Relaxed structures from a DFT study of interstitial H in amorphous In-Ga-Zn oxide (In:Ga:Zn = 10:1:1)

They can include metastable forms and reference structures, such as a clean host or a free molecule. Learned potentials proposed many of the starting structures, and made any amorphous part.

A periodic cell (Ga6HIn60O105Zn6, charge -1), relaxed in r2SCAN:
178
Lattice="13.4252 0 0 0 13.4252 0 0 0 13.4252" pbc="T T T"
O 6.27 10.245 0.027
In 10.495 3.324 0.065
O 11.445 12.45 0.143
O 5.831 0.322 0.307
O 12.48 3.922 0.253
In 9.062 6.157 0.538
In 0.464 2.342 0.565
O 1.864 0.433 0.721
O 0.817 6.213 0.682
O 9.942 1.444 0.771
O 3.023 9.222 0.792
O 11.012 6.962 0.983
In 2.655 7.132 0.975
In 3.938 13.234 1.167
In 6.245 2.3 1.421
O 0.95 11.097 1.447
O 9.487 4.362 1.51
In 7.265 12.722 1.542
O 3.915 5.489 1.554
O 4.206 1.965 1.742
O 10.419 9.732 1.729
In 12.351 10.608 1.673
In 3.038 3.633 1.802
In 5.937 5.968 1.762
In 12.881 5.171 1.866
In 11.058 0.223 1.997
In 5.564 9.868 2.016
O 12.966 1.294 2.159
O 1.036 3.64 2.264
O 7.975 6.519 2.432
O 5.457 11.988 2.37
O 6.445 4.087 2.643
O 9.043 12.44 2.634
In 0.898 13.064 2.642
O 7.252 1.081 2.709
O 5.529 7.779 2.694
In 2.269 9.994 2.722
O 2.832 12.205 2.822
In 11.111 7.891 2.867
O 2.262 7.713 2.969
O 7.431 9.727 2.974
O 12.291 12.254 2.964
O 12.787 9.091 3.097
In 8.705 4.617 3.365
In 9.324 10.497 3.424
O 12.552 6.416 3.477
Ga 7.626 7.971 3.516
O 11.888 3.774 3.687
O 4.221 9.88 3.697
O 1.733 1.142 3.948
O 10.627 0.93 4.026
In 0.174 2.537 3.966
O 9.494 8.365 4.114
In 8.562 0.569 4.188
Zn 5.334 4.112 4.214
In 3.93 7.803 4.296
O 3.569 3.397 4.356
In 0.582 7.89 4.379
In 4.151 12.015 4.405
Zn 10.573 2.843 4.739
O 1.677 9.651 4.701
O 4.557 5.813 4.912
O 4.693 0.633 4.973
Ga 3.184 1.68 4.951
O 10.285 11.357 5.032
O 0.826 4.228 5.087
H 7.451 4.923 5.143
In 11.716 12.85 5.101
O 7.097 7.509 5.237
O 8.754 2.434 5.266
In 12.437 5.236 5.274
O 0.241 12.331 5.254
In 2.64 4.982 5.59
O 2.266 7.077 5.642
O 6.745 4.482 5.677
O 12.72 1.403 5.867
O 7.929 13.051 5.896
O 8.055 9.938 6.041
O 5.378 11.482 5.977
O 13.058 7.058 6.075
O 2.726 12.184 6.215
In 6.102 9.584 6.319
In 1.053 10.699 6.325
O 11.147 3.997 6.418
In 8.865 8.085 6.401
O 4.594 8.175 6.37
In 6.058 0.2 6.519
O 10.485 6.854 6.466
O 2.316 1.823 6.6
Ga 7.861 3.207 6.625
In 5.808 6.331 6.564
In 1.007 0.216 6.725
In 9.132 11.499 6.784
O 12.746 9.649 6.975
Ga 11.886 8.045 7.19
O 6.663 2.072 7.401
In 12.187 2.548 7.547
In 2.694 7.847 7.533
O 10.896 12.455 7.511
O 2.769 5.041 7.701
In 3.92 11.352 7.746
O 8.617 4.4 7.778
O 0.142 4.108 7.868
In 10.472 5.402 7.94
O 7.117 7.453 7.898
O 10.185 9.171 7.935
O 2.344 9.863 7.945
Zn 12.068 11.048 8.131
O 0.453 12.056 8.057
In 1.921 3.028 8.299
O 5.673 4.93 8.286
O 5.275 12.957 8.309
O 5.667 10.14 8.365
O 8.396 11.879 8.745
O 0.299 1.559 8.785
O 12.18 7.011 8.757
O 10.738 1.727 8.874
O 3.72 2.353 9.053
In 0.454 5.65 9.104
In 7.566 5.7 9.141
In 5.82 2.872 9.156
O 4.101 7.353 9.151
In 9.843 13.261 9.208
O 1.455 7.477 9.307
Zn 6.56 11.736 9.254
In 3.916 5.269 9.498
O 11.079 4.297 9.608
O 9.427 6.612 9.563
In 5.944 8.453 9.57
O 3.147 11.968 9.646
In 1.292 11.088 9.727
In 4.024 0.395 9.852
In 9.666 8.803 9.914
O 12.641 10.311 9.938
In 9.528 2.938 10.246
O 7.596 3.784 10.223
O 2.004 4.45 10.303
O 5.807 1.261 10.434
In 13.123 8.28 10.424
In 12.451 1.411 10.452
O 7.684 9.127 10.63
O 6.393 6.549 10.689
O 11.343 13.006 10.711
O 8.754 0.889 10.791
In 3.016 8.087 10.862
O 4.762 4.024 10.981
In 11.003 5.886 10.983
O 13.166 6.088 11.109
O 11.168 7.969 11.242
O 4.673 9.31 11.155
O 1.473 9.419 11.228
O 6.288 11.822 11.195
O 2.999 1.039 11.528
Zn 3.158 2.963 11.49
O 9.983 10.355 11.621
O 10.917 2.251 11.692
O 0.833 12.018 11.734
In 12.043 11.334 11.804
In 6.928 0.614 11.963
In 6.557 4.402 11.969
Zn 7.301 7.536 12.02
O 0.21 1.403 12.12
In 7.959 10.676 12.142
O 9.681 4.921 12.244
Ga 4.989 10.83 12.171
Ga 1.601 0.188 12.309
In 1.262 5.247 12.303
O 2.881 6.646 12.29
In 10.089 0.269 12.461
O 7.067 2.666 12.975
In 1.787 10.517 13.035
O 3.584 11.737 12.95
O 8.288 12.604 13.03
O 2.169 3.508 13.141
O 8.695 8.083 13.125
O 12.577 9.762 13.105
In 10.676 8.781 13.179
O 6.898 5.902 13.338

A periodic cell (Ga6HIn60O105Zn6, charge -1), relaxed in HSE06:
178
Lattice="13.4252 0 0 0 13.4252 0 0 0 13.4252" pbc="T T T"
In 10.527 3.365 0.047
O 6.275 10.204 0.051
O 11.415 12.503 0.112
O 5.819 0.328 0.338
O 12.502 3.892 0.306
In 0.45 2.297 0.538
In 9.068 6.181 0.508
O 1.887 0.445 0.709
O 0.923 6.136 0.698
O 9.992 1.483 0.761
O 2.845 9.197 0.754
O 11.005 7.001 0.912
In 2.743 7.118 0.974
In 3.944 13.2 1.165
In 6.234 2.302 1.447
O 9.423 4.371 1.413
O 3.965 5.424 1.417
In 3.059 3.612 1.528
O 0.954 11.147 1.458
In 7.269 12.761 1.563
O 10.461 9.761 1.715
In 12.377 10.62 1.676
O 4.205 1.965 1.763
In 5.955 5.987 1.775
In 13.039 5.085 1.895
In 11.081 0.24 1.977
In 5.679 9.824 2.095
O 13.009 1.267 2.161
O 1.133 3.549 2.232
O 5.218 7.775 2.433
O 5.519 11.934 2.377
O 7.972 6.499 2.457
O 6.424 4.093 2.625
O 9.008 12.401 2.648
In 0.924 13.06 2.628
O 7.302 1.119 2.719
In 2.277 9.977 2.689
In 11.225 7.87 2.774
O 2.864 12.21 2.805
O 12.286 12.26 2.95
O 2.29 7.662 2.966
O 12.894 9.038 2.982
O 7.488 9.535 3.079
In 8.704 4.532 3.301
O 12.607 6.36 3.432
In 9.352 10.475 3.42
O 11.971 3.707 3.695
Ga 7.975 7.86 3.686
O 4.214 9.881 3.693
O 10.612 0.915 3.98
O 1.742 1.077 4.039
In 0.242 2.494 3.967
O 9.725 8.38 4.085
In 8.566 0.532 4.225
Zn 5.36 4.059 4.223
In 0.644 7.844 4.306
In 3.962 7.794 4.255
In 4.129 11.99 4.417
Zn 10.545 2.856 4.712
O 3.684 3.336 4.675
O 1.635 9.646 4.658
O 4.63 5.828 4.86
O 4.693 0.572 5.015
O 0.924 4.202 5.05
Ga 3.193 1.622 5.062
O 10.226 11.373 5.053
In 11.658 12.848 5.082
H 7.48 4.912 5.178
In 12.528 5.154 5.226
O 7.404 7.221 5.309
O 0.147 12.287 5.285
O 8.865 2.268 5.482
In 2.718 4.987 5.606
O 6.79 4.415 5.658
O 2.34 7.08 5.654
O 7.859 12.946 5.846
O 12.696 1.402 5.89
O 13.134 6.982 5.982
O 8.007 9.873 5.996
O 5.307 11.481 6.021
O 2.66 12.153 6.17
O 4.702 8.15 6.308
In 1.011 10.666 6.298
O 11.18 4.058 6.408
In 6.075 9.652 6.414
In 6.075 0.195 6.548
In 5.888 6.308 6.52
O 10.499 7.002 6.583
In 0.935 0.172 6.711
O 2.304 1.7 6.703
Ga 7.881 3.185 6.664
In 8.813 8.125 6.725
In 9.092 11.429 6.836
O 12.682 9.626 6.968
Ga 12.05 7.948 7.101
O 6.649 2.079 7.441
In 12.16 2.564 7.55
In 2.757 7.869 7.517
O 10.829 12.455 7.537
O 2.775 5.002 7.701
In 3.849 11.397 7.728
O 8.593 4.465 7.765
O 0.137 4.117 7.871
In 10.454 5.416 7.903
O 2.338 9.857 7.88
O 7.073 7.498 7.954
O 0.409 12.019 8.041
O 9.886 9.47 8.069
Zn 11.999 11.037 8.132
In 1.894 3.018 8.274
O 5.692 4.959 8.271
O 5.204 12.981 8.3
O 5.605 10.167 8.422
O 12.239 7.048 8.733
O 8.265 12.068 8.69
O 0.241 1.59 8.814
O 10.696 1.779 8.874
O 3.674 2.401 9.131
In 0.478 5.656 9.103
O 4.1 7.373 9.147
In 5.812 2.892 9.177
In 7.561 5.729 9.173
In 9.787 13.328 9.187
O 1.47 7.485 9.266
Zn 6.485 11.784 9.301
In 3.922 5.289 9.458
O 9.417 6.69 9.519
O 11.045 4.36 9.583
In 5.918 8.481 9.618
O 3.067 12.016 9.598
In 1.238 11.12 9.729
In 3.996 0.41 9.838
O 12.602 10.335 9.945
In 9.609 8.873 10.005
O 7.596 3.82 10.24
In 9.534 2.991 10.271
O 2.005 4.507 10.285
O 5.79 1.257 10.421
In 13.116 8.306 10.369
In 12.423 1.405 10.461
O 6.394 6.58 10.703
O 7.626 9.173 10.697
O 11.284 13.03 10.697
O 8.735 0.954 10.826
In 2.982 8.105 10.842
O 4.773 4.062 10.942
In 10.996 5.948 10.942
O 13.164 6.119 11.09
O 11.171 8.018 11.22
O 4.636 9.305 11.188
O 1.442 9.437 11.175
O 6.237 11.83 11.244
Zn 3.138 2.96 11.355
O 2.996 1.025 11.519
O 10.93 2.291 11.681
O 9.939 10.386 11.672
O 0.813 12.023 11.728
In 11.998 11.373 11.799
In 6.891 0.662 11.981
In 6.531 4.44 11.975
O 0.192 1.361 12.116
Zn 7.231 7.59 12.081
O 9.726 4.949 12.203
In 7.919 10.731 12.178
Ga 4.968 10.803 12.226
Ga 1.607 0.178 12.304
In 1.285 5.291 12.262
O 2.884 6.676 12.263
In 10.059 0.314 12.458
O 6.959 2.69 12.977
O 2.124 3.483 13.02
In 1.703 10.509 13.019
O 3.554 11.704 12.98
O 8.255 12.659 13.036
O 8.716 8.079 13.102
O 12.575 9.824 13.094
In 10.674 8.817 13.173
O 6.9 5.923 13.34

A periodic cell (Ga6HIn60O105Zn6, charge -1), relaxed in r2SCAN:
178
Lattice="13.4252 0 0 0 13.4252 0 0 0 13.4252" pbc="T T T"
O 5.869 0.327 0.238
In 10.404 3.292 0.214
O 12.37 4 0.234
O 11.47 12.396 0.158
In 0.398 2.469 0.481
O 0.978 6.485 0.545
O 1.936 0.4 0.69
In 9.021 6.061 0.691
O 9.934 1.374 0.83
O 3.176 9.371 0.924
In 2.914 7.216 1.122
O 11.017 6.854 1.159
In 3.987 13.239 1.161
In 6.264 2.286 1.351
O 0.937 11.043 1.477
In 7.26 12.667 1.467
O 3.88 5.342 1.581
In 12.924 5.479 1.554
O 4.236 1.93 1.699
O 9.248 4.235 1.67
In 5.879 5.886 1.7
O 10.426 9.721 1.681
In 12.375 10.493 1.736
In 5.457 9.839 1.845
In 3.008 3.527 1.905
In 11.121 0.16 2.002
O 12.979 1.29 2.025
O 0.985 3.769 2.151
O 5.065 7.739 2.158
O 5.446 11.963 2.289
In 0.934 13.099 2.545
O 7.786 6.452 2.569
O 9.025 12.428 2.586
O 7.182 1.03 2.671
O 6.362 4.012 2.657
O 7.384 9.662 2.766
In 2.31 10.032 2.833
O 2.848 12.216 2.843
O 12.377 12.215 3
O 2.31 7.74 3.122
In 11.077 7.656 3.168
O 12.64 9.019 3.173
In 9.289 10.473 3.291
O 12.836 6.35 3.373
In 8.386 4.491 3.532
Ga 7.666 8.016 3.536
O 11.782 3.571 3.718
O 4.308 9.894 3.72
O 1.686 1.229 3.834
In 0.185 2.651 3.795
O 10.636 0.789 4.044
In 8.575 0.648 4.07
O 10.051 5.737 4.217
In 4.148 7.831 4.215
O 9.392 8.431 4.156
Zn 5.235 4.106 4.278
O 3.463 3.376 4.387
In 4.272 12.011 4.38
In 0.515 7.942 4.463
O 1.523 9.748 4.712
O 8.781 2.794 4.898
O 4.348 5.826 4.931
O 6.455 7.808 4.903
O 4.629 0.667 4.975
Ga 3.063 1.637 5.009
Zn 10.817 2.541 5.025
In 12.229 5.205 5.037
H 9.718 6.222 4.991
O 10.227 11.245 4.974
O 0.682 4.227 5.134
In 11.671 12.706 5.125
O 6.872 4.699 5.312
O 0.22 12.522 5.469
In 2.458 5.068 5.613
O 12.092 7.321 5.641
O 5.707 11.55 5.816
O 8.086 13.268 5.895
O 1.664 7.017 6.025
O 12.298 1.519 6.14
O 2.952 11.99 6.129
In 6.064 9.549 6.222
O 8.092 9.761 6.32
In 6.108 0.241 6.423
Ga 7.789 3.443 6.377
In 5.809 6.3 6.426
O 4.397 8.183 6.387
In 1.179 10.869 6.38
O 11.107 4.174 6.491
O 2.124 1.737 6.616
In 9.046 7.984 6.645
In 9.064 11.519 6.691
In 0.547 0.434 7.035
O 13.031 9.66 7.107
O 6.686 2.188 7.157
Ga 12.039 8.181 7.287
O 10.921 12.308 7.493
In 2.635 7.939 7.611
O 8.593 4.431 7.686
O 2.86 4.986 7.675
In 12.082 2.861 7.792
O 7.015 7.42 7.812
In 3.99 11.353 7.786
In 10.388 5.617 7.865
O 0.239 4.178 7.987
O 10.464 9.105 8.043
O 2.37 9.942 8.089
O 5.716 4.902 8.187
Zn 12.147 10.989 8.242
O 0.472 12.107 8.214
O 5.323 13 8.226
In 1.979 3.065 8.269
O 5.694 10.15 8.299
O 12.142 6.788 8.506
O 8.423 11.881 8.681
O 0.259 1.645 8.865
O 3.793 2.352 8.919
O 10.75 1.688 8.96
In 5.894 2.859 9.003
In 7.563 5.694 9.069
In 0.494 5.759 9.181
O 4.097 7.366 9.164
Zn 6.594 11.765 9.159
In 9.894 13.208 9.175
In 4.004 5.277 9.442
O 11.006 4.287 9.529
O 1.411 7.595 9.492
In 5.98 8.458 9.511
O 9.409 6.611 9.64
O 3.238 11.993 9.693
In 4.063 0.443 9.794
In 1.382 11.054 9.799
In 9.774 8.764 9.998
O 12.741 10.236 10.069
O 7.628 3.779 10.162
O 5.87 1.292 10.337
In 9.522 2.89 10.283
O 2.114 4.572 10.331
In 12.413 1.37 10.511
O 6.418 6.532 10.646
O 7.745 9.085 10.605
O 11.347 12.949 10.735
O 8.784 0.841 10.772
O 4.801 4.005 10.93
In 3.128 8.105 10.911
In 11.025 5.773 11.022
In 13.243 8.349 11.021
O 4.757 9.374 11.083
O 6.362 11.875 11.097
O 13.209 6.097 11.203
O 11.191 7.846 11.327
O 2.995 1.1 11.446
O 1.64 9.459 11.416
Zn 3.206 3.005 11.505
O 10.026 10.278 11.648
O 10.895 2.243 11.774
O 0.882 12.03 11.78
In 6.954 0.607 11.891
In 6.589 4.372 11.91
In 12.092 11.305 11.858
Zn 7.392 7.454 11.974
O 0.217 1.404 12.128
In 7.995 10.687 12.062
Ga 5.058 10.906 12.067
Ga 1.644 0.23 12.289
In 1.538 5.375 12.291
O 9.7 4.888 12.355
O 3.176 6.723 12.401
In 10.101 0.245 12.48
O 7.132 2.646 12.925
O 3.685 11.816 12.889
O 12.602 9.587 13.037
O 8.321 12.582 12.988
O 2.17 3.527 13.123
In 1.947 10.628 13.129
O 8.715 7.936 13.187
O 6.92 5.822 13.33
In 10.654 8.685 13.268
O 6.322 10.338 13.367

A periodic cell (Ga6HIn60O105Zn6, charge -1), relaxed in HSE06:
178
Lattice="13.4252 0 0 0 13.4252 0 0 0 13.4252" pbc="T T T"
O 11.459 12.469 0.121
O 5.872 0.351 0.247
In 10.365 3.307 0.225
O 12.319 4.024 0.284
In 0.317 2.504 0.443
O 1 6.47 0.53
O 1.99 0.378 0.678
In 9.027 6.071 0.708
O 9.947 1.39 0.846
O 3.172 9.369 0.913
In 2.925 7.241 1.1
In 4.013 13.222 1.147
O 11.017 6.876 1.212
In 6.268 2.311 1.363
In 3.022 3.553 1.493
O 3.909 5.365 1.462
In 12.905 5.547 1.518
O 0.962 11.035 1.473
In 7.271 12.711 1.479
O 10.445 9.834 1.629
O 4.239 1.97 1.681
O 9.231 4.25 1.688
In 5.896 5.894 1.716
In 5.494 9.829 1.836
In 12.421 10.453 1.764
In 11.18 0.18 1.968
O 13.034 1.295 2.004
O 1.065 3.757 2.057
O 5.08 7.737 2.165
O 5.473 11.948 2.243
In 0.991 13.126 2.528
O 7.794 6.452 2.583
O 9.005 12.438 2.598
O 7.202 1.068 2.67
O 6.344 4.026 2.678
O 7.405 9.648 2.751
In 2.338 10.04 2.822
O 2.881 12.221 2.838
O 12.428 12.222 2.963
O 2.336 7.751 3.106
O 12.621 8.959 3.161
In 9.302 10.477 3.249
In 11.091 7.584 3.258
O 12.868 6.301 3.381
Ga 7.696 8.019 3.543
In 8.386 4.494 3.555
In 0.31 2.714 3.731
O 4.319 9.892 3.689
O 11.872 3.531 3.773
O 1.707 1.224 3.89
O 10.669 0.766 4.006
In 8.608 0.663 4.051
O 9.416 8.456 4.129
O 10.061 5.727 4.237
In 4.165 7.842 4.208
Zn 5.244 4.049 4.318
In 0.548 7.925 4.436
In 4.293 11.981 4.386
O 1.461 9.775 4.66
O 3.578 3.327 4.84
O 8.817 2.795 4.907
O 4.399 5.849 4.892
O 6.503 7.832 4.922
O 4.61 0.6 5.021
Zn 10.875 2.499 5.044
H 9.756 6.163 5.045
O 10.202 11.251 4.955
In 11.678 12.651 5.037
Ga 3.051 1.58 5.132
O 0.766 4.237 5.124
In 12.304 5.167 5.07
O 6.918 4.694 5.319
O 0.177 12.518 5.527
In 2.538 5.073 5.633
O 12.138 7.294 5.626
O 5.78 11.538 5.764
O 8.089 13.296 5.86
O 1.729 7.032 5.993
O 2.986 11.855 6.101
In 6.091 9.56 6.234
O 12.184 1.5 6.267
In 6.124 0.22 6.423
Ga 7.81 3.426 6.391
In 5.857 6.306 6.39
O 4.421 8.197 6.366
O 8.114 9.765 6.406
In 1.163 10.857 6.37
O 11.137 4.216 6.52
O 2.071 1.578 6.723
In 9.05 7.991 6.701
In 9.047 11.559 6.675
In 0.391 0.413 7.12
O 13.026 9.641 7.094
O 6.691 2.181 7.173
Ga 12.048 8.156 7.275
O 10.878 12.266 7.547
In 2.659 7.954 7.591
O 8.595 4.427 7.702
O 2.808 4.99 7.701
O 7.01 7.407 7.823
In 3.96 11.324 7.808
In 12.019 2.884 7.862
In 10.376 5.631 7.87
O 0.218 4.149 8.023
O 10.496 9.081 8.097
O 2.346 9.927 8.103
In 1.948 3.044 8.206
O 5.714 4.901 8.166
Zn 12.114 10.939 8.247
O 0.444 12.068 8.229
O 5.272 12.99 8.197
O 5.675 10.146 8.297
O 12.155 6.764 8.485
O 8.35 11.991 8.626
O 0.179 1.644 8.921
O 10.685 1.692 8.998
O 3.74 2.395 8.981
In 5.878 2.867 9.002
In 7.557 5.687 9.07
O 4.096 7.37 9.147
In 0.51 5.762 9.158
Zn 6.555 11.777 9.163
In 9.866 13.209 9.187
In 4.003 5.29 9.402
O 10.972 4.29 9.546
O 1.407 7.597 9.476
In 5.984 8.453 9.506
O 9.404 6.61 9.653
O 3.199 12.005 9.674
In 4.029 0.444 9.761
In 1.356 11.058 9.811
In 9.771 8.751 10.031
O 12.727 10.238 10.101
O 7.611 3.785 10.178
O 5.839 1.279 10.31
In 9.49 2.891 10.301
O 2.117 4.625 10.319
In 12.362 1.355 10.551
O 6.435 6.54 10.644
O 7.742 9.088 10.608
O 11.302 12.947 10.747
O 8.751 0.852 10.814
O 4.801 4.037 10.893
In 3.108 8.126 10.868
In 11.013 5.782 11.018
In 13.231 8.357 11.002
O 4.737 9.377 11.036
O 6.356 11.866 11.108
O 13.2 6.113 11.178
Zn 3.151 3.007 11.31
O 2.958 1.095 11.405
O 11.194 7.846 11.351
O 1.622 9.459 11.416
O 10.004 10.276 11.657
O 10.864 2.258 11.792
O 0.881 12.031 11.79
In 6.912 0.624 11.886
In 6.556 4.406 11.905
In 12.069 11.315 11.877
Zn 7.383 7.476 11.993
In 7.988 10.697 12.067
Ga 5.063 10.871 12.06
O 0.186 1.384 12.152
In 1.541 5.434 12.234
Ga 1.634 0.236 12.291
O 9.721 4.916 12.384
O 3.152 6.777 12.375
In 10.055 0.26 12.494
O 7.066 2.679 12.922
O 3.705 11.788 12.885
O 2.106 3.529 12.973
O 8.288 12.584 13
O 12.584 9.609 13.053
In 1.956 10.632 13.121
O 8.744 7.92 13.192
O 6.92 5.83 13.338
In 10.654 8.703 13.295
O 6.318 10.242 13.326

A periodic cell (Ga6In60O105Zn6), relaxed in r2SCAN:
177
Lattice="13.4252 0 0 0 13.4252 0 0 0 13.4252" pbc="T T T"
O 5.827 0.351 0.245
O 12.296 3.954 0.222
O 11.504 12.369 0.164
In 10.3 3.293 0.288
In 0.354 2.45 0.525
O 0.818 6.386 0.532
O 1.882 0.432 0.69
In 8.979 6.099 0.731
O 9.862 1.362 0.856
O 10.986 6.918 0.95
O 3.211 9.305 0.916
In 2.686 7.192 1.025
In 3.942 13.286 1.158
In 6.239 2.326 1.383
O 0.944 11.07 1.359
In 12.347 10.638 1.55
In 7.193 12.651 1.468
In 12.818 5.362 1.615
O 3.82 5.482 1.605
O 10.437 9.754 1.603
O 4.186 2.001 1.684
In 5.841 5.913 1.765
In 2.962 3.618 1.892
O 9.369 4.362 1.866
In 5.341 9.882 1.873
In 11.072 0.198 2.031
O 12.916 1.344 2.098
O 0.925 3.766 2.211
O 5.348 11.997 2.3
O 9.011 12.475 2.546
O 7.833 6.481 2.572
O 5.453 7.799 2.62
In 0.894 13.158 2.565
O 7.084 1.002 2.679
O 6.342 4.062 2.667
In 11.121 7.943 2.808
O 7.298 9.838 2.831
In 2.159 10.04 2.784
O 2.756 12.22 2.856
O 2.192 7.73 3
O 12.82 9.126 2.961
O 12.364 12.255 2.952
O 12.556 6.425 3.307
In 9.258 10.528 3.259
Ga 7.348 8.081 3.36
O 11.698 3.694 3.683
In 8.457 4.748 3.748
O 4.145 9.894 3.699
O 1.648 1.257 3.881
In 0.113 2.693 3.938
O 9.408 8.463 3.875
In 8.517 0.681 4.04
O 10.584 0.831 4.088
O 3.427 3.439 4.329
Zn 5.22 4.159 4.262
In 0.449 7.892 4.364
In 3.804 7.871 4.366
In 4.153 11.987 4.402
O 1.604 9.61 4.742
O 4.616 0.637 4.941
Ga 3.11 1.693 4.927
Zn 10.693 2.621 4.911
O 8.706 2.811 4.872
O 4.338 5.856 4.949
O 10.272 11.296 4.912
In 11.945 5.316 5.046
O 0.536 4.411 5.128
O 6.961 7.691 5.141
In 11.731 12.754 5.1
O 9.699 5.918 5.162
O 6.806 4.659 5.368
O 0.239 12.279 5.379
In 2.415 5.021 5.623
O 12.191 7.364 5.61
O 1.923 7.103 5.798
O 7.983 13.19 5.8
O 12.644 1.373 5.856
In 9.051 7.845 5.901
O 5.488 11.442 5.92
O 8.208 9.772 6.196
O 2.786 12.149 6.231
In 6.206 9.497 6.319
In 6.062 0.215 6.422
Ga 7.76 3.406 6.386
In 5.825 6.292 6.428
O 4.517 8.184 6.38
In 1.154 10.683 6.404
O 11.156 3.895 6.502
O 2.224 1.852 6.565
In 9.093 11.546 6.621
In 0.975 0.215 6.785
O 6.699 2.131 7.184
O 12.929 9.61 7.221
Ga 12.01 8.076 7.277
O 10.932 12.321 7.474
In 12.265 2.498 7.581
In 2.689 7.826 7.612
O 8.602 4.384 7.686
O 2.69 5.094 7.733
O 10.203 8.472 7.676
In 4.016 11.323 7.735
O 7.007 7.355 7.868
In 10.503 5.231 8.01
O 2.432 9.857 8.024
O 0.173 4.008 8.084
O 0.56 12.051 8.145
O 5.663 4.824 8.2
Zn 12.223 11.115 8.231
O 5.326 12.989 8.242
O 5.73 10.114 8.341
In 1.941 2.978 8.359
O 12.139 6.573 8.356
O 8.428 11.875 8.609
O 0.326 1.447 8.813
O 10.781 1.664 8.903
O 3.79 2.33 8.941
In 5.897 2.797 9.027
In 7.526 5.622 9.053
In 0.502 5.679 9.147
O 4.103 7.295 9.182
Zn 6.613 11.745 9.162
In 9.889 13.188 9.174
O 1.375 7.555 9.43
In 3.969 5.193 9.46
In 5.978 8.395 9.521
O 9.426 6.384 9.579
In 9.624 8.502 9.725
O 3.281 11.924 9.681
In 4.047 0.399 9.821
O 11.057 4.168 9.765
In 1.412 11.039 9.777
O 12.747 10.257 10.011
O 7.606 3.718 10.172
In 9.501 2.817 10.312
O 2.064 4.49 10.349
O 5.835 1.259 10.389
In 12.401 1.434 10.479
O 7.769 9.024 10.554
O 8.761 0.798 10.746
O 6.434 6.458 10.682
O 11.346 12.979 10.727
In 3.099 8.073 10.876
O 4.773 3.991 10.998
In 13.197 8.359 10.98
In 11.002 5.728 11.145
O 11.099 7.85 11.137
O 4.768 9.294 11.127
O 6.381 11.817 11.097
O 13.161 6.124 11.164
O 1.634 9.448 11.366
O 2.962 1.08 11.454
Zn 3.21 2.974 11.588
O 10.013 10.32 11.628
O 0.884 12.028 11.744
O 10.843 2.187 11.831
In 12.075 11.312 11.78
In 6.953 0.6 11.924
In 6.593 4.377 11.93
Zn 7.326 7.432 12.02
O 0.181 1.44 12.123
In 8.001 10.649 12.062
Ga 5.073 10.864 12.069
Ga 1.58 0.242 12.282
In 1.41 5.312 12.265
O 9.602 4.886 12.434
O 3.016 6.699 12.366
In 10.092 0.223 12.495
O 12.571 9.553 12.905
O 3.71 11.797 12.892
O 7.166 2.661 12.967
O 8.297 12.579 12.997
In 10.574 8.736 13.093
In 1.993 10.618 13.066
O 2.129 3.529 13.169
O 8.624 8.003 13.209
O 6.862 5.834 13.382
O 6.314 10.333 13.402
